Relaxed surfaces of MgRhF6 (R-3)

Miller indices refer to the conventional cell with roughly a = 5.0 Å, c = 13.6 Å. A slab's termination, or an adsorbate's site, needn't be the most stable one. Unless it was free, the lattice is the bulk crystal's, which may come from another functional.

A (01-12) slab (18 F, 3 Mg and 3 Rh atoms, net moment 3 μB), relaxed in r2SCAN:
24
Lattice="4.9959 0 0 0 5.3593 0 0 0 25.2018" pbc="T T F"
F 4.408 0.2 7.122
F 0.972 1.979 8.36
F 1.562 4.686 8.431
Rh 0.005 0.351 8.848
Mg 2.415 3.043 9.098
F 3.457 1.388 9.296
F 4.058 4.056 9.286
F 0.598 0.534 10.685
F 1.692 3.203 10.847
F 3.993 2.332 12.046
F 3.402 4.981 12.085
Mg 0 0.702 12.601
Rh 2.498 3.382 12.601
F 1.594 1.782 13.117
F 1.003 4.432 13.156
F 3.304 3.56 14.355
F 4.398 0.87 14.517
F 1.539 0.017 15.906
F 0.938 2.708 15.915
Mg 2.58 3.72 16.104
Rh 4.991 1.054 16.354
F 3.434 2.078 16.771
F 4.024 4.785 16.842
F 0.588 1.204 18.08

A (0001) slab (36 F, 6 Mg and 6 Rh atoms, net moment 1.1 μB), relaxed in r2SCAN:
48
Lattice="4.9959 0 0 0 8.6532 0 0 0 27.8908" pbc="T T F"
F 1.668 0.233 8.343
F 4.341 7.105 8.307
F 4.092 1.44 8.36
F 1.798 2.898 8.374
F 4.139 4.372 8.447
F 1.543 5.602 8.42
Mg 4.978 8.633 9.289
Rh 2.488 1.58 9.414
Rh 0.012 5.647 9.406
F 3.297 0.042 10.445
F 0.869 7.192 10.437
F 0.788 1.469 10.482
F 0.72 4.272 10.582
F 3.487 5.919 10.581
F 3.333 2.753 10.652
Mg 0.008 2.897 11.742
Mg 2.485 7.191 11.712
F 4.058 4.225 12.847
F 1.798 5.716 12.8
F 4.128 7.401 12.79
F 1.56 8.548 12.768
F 4.317 1.419 12.86
F 1.624 2.996 12.865
Rh 0 0 13.945
Rh 2.498 4.327 13.945
F 0.938 4.428 15.044
F 3.372 5.658 15.025
F 0.679 7.235 15.031
F 3.436 0.105 15.123
F 0.868 1.253 15.101
F 3.198 2.937 15.09
Mg 4.987 5.756 16.148
Mg 2.511 1.462 16.179
F 1.663 5.9 17.239
F 1.509 2.734 17.309
F 4.276 4.381 17.309
F 4.208 7.184 17.409
F 1.699 8.611 17.446
F 4.127 1.461 17.454
Rh 4.984 3.006 18.485
Rh 2.508 7.073 18.477
Mg 0.018 0.02 18.602
F 0.857 4.281 19.444
F 3.453 3.051 19.471
F 3.198 5.756 19.517
F 0.904 7.213 19.531
F 3.328 8.42 19.548
F 0.655 1.549 19.584

A (0001) slab (18 F, 3 Mg and 3 Rh atoms, net moment 2.9 μB), relaxed in r2SCAN with the first 8 atoms held:
24
Lattice="4.9959 0 0 -2.498 4.3266 0 0 0 26.7499" pbc="T T F"
Mg 0 2.884 11.687
F -0.668 1.404 12.828
F 1.617 3.046 12.828
F -0.948 4.204 12.828
Rh 0 0 13.945
F 3.446 0.123 15.063
F 0.881 1.281 15.063
F 3.166 2.923 15.063
F 1.657 0.1 8.333
F 4.081 1.385 8.333
F 1.756 2.842 8.333
Mg 0 0 9.282
Rh 2.498 1.442 9.42
F 0.785 1.442 10.503
F -1.642 2.926 10.503
F 0.857 4.285 10.503
Mg 2.498 1.442 16.213
F -0.875 1.618 17.342
F 1.534 2.76 17.342
F -0.659 4.276 17.342
Rh 0 2.884 18.5
F 0.659 1.523 19.518
F -1.509 2.994 19.518
F 0.849 4.136 19.518

A (10-14) slab (24 F, 4 Mg and 4 Rh atoms, net moment 4 μB), relaxed in r2SCAN:
32
Lattice="4.9959 0 0 0 7.3268 0 0 0 25.6809" pbc="T T F"
F 3.48 0.03 7.108
F 1.006 0.746 7.767
F 2.072 5.676 8.571
Rh 2.537 0.271 8.657
F 3.019 2.188 8.664
Mg 2.394 3.904 9.201
F 4.08 7.085 9.718
F 0.684 3.419 9.84
F 1.608 0.538 10.35
F 3.355 4.348 10.739
Mg 0.035 0.04 11.427
F 4.291 1.898 11.541
F 0.649 5.466 11.547
Rh 4.955 3.684 11.626
F 3.33 6.786 12.352
F 1.567 3.054 12.509
F 0.931 0.352 13.172
F 4.163 3.947 13.329
F 3.203 1.509 14.14
F 1.849 5.267 14.134
Rh 2.539 7.049 14.055
Mg 2.463 3.367 14.254
F 4.139 6.386 14.942
F 0.89 2.869 15.331
F 1.814 7.315 15.841
F 3.414 3.649 15.963
Mg 0.104 6.829 16.479
F 4.475 1.218 17.016
Rh 4.956 3.136 17.024
F 0.426 5.057 17.11
F 1.492 2.66 17.914
F 4.014 3.376 18.573

A (11-20) slab (30 F, 5 Mg and 5 Rh atoms, net moment 5 μB), relaxed in r2SCAN:
40
Lattice="5.3593 0 0 0.7022 7.293 0 0 0 27.4313" pbc="T T F"
F 1.437 3.859 7.023
F 4.19 3.962 7.604
F 0.224 1.696 8.041
Rh 0.389 3.603 8.5
F 0.579 5.533 8.876
Mg 5.254 0.118 9.047
F 3.492 0.477 9.614
F 1.953 3.199 9.575
F 4.701 3.274 10.117
F 0.968 0.554 10.51
F 3.1 5.543 10.588
Mg 3.052 3.634 11.147
Rh 2.652 0.008 11.299
F 2.944 1.791 11.908
F 5.058 6.785 12.06
F 1.408 4.127 12.198
F 4.121 4.111 12.769
F 2.436 6.793 12.884
F 0.207 1.845 13.045
Mg 0 0 13.716
Rh 0.351 3.647 13.716
F 5.855 5.448 14.386
F 3.626 0.5 14.547
F 1.94 3.182 14.662
F 4.654 3.166 15.233
F 1.004 0.508 15.371
F 3.118 5.502 15.523
Rh 3.409 7.285 16.133
Mg 3.01 3.659 16.284
F 2.961 1.75 16.843
F 5.093 6.739 16.921
F 1.361 4.019 17.314
F 2.57 6.816 17.818
F 4.109 4.095 17.857
Mg 0.807 7.175 18.384
F 5.483 1.76 18.555
Rh 5.673 3.69 18.932
F 5.838 5.597 19.39
F 1.871 3.331 19.828
F 4.625 3.434 20.409
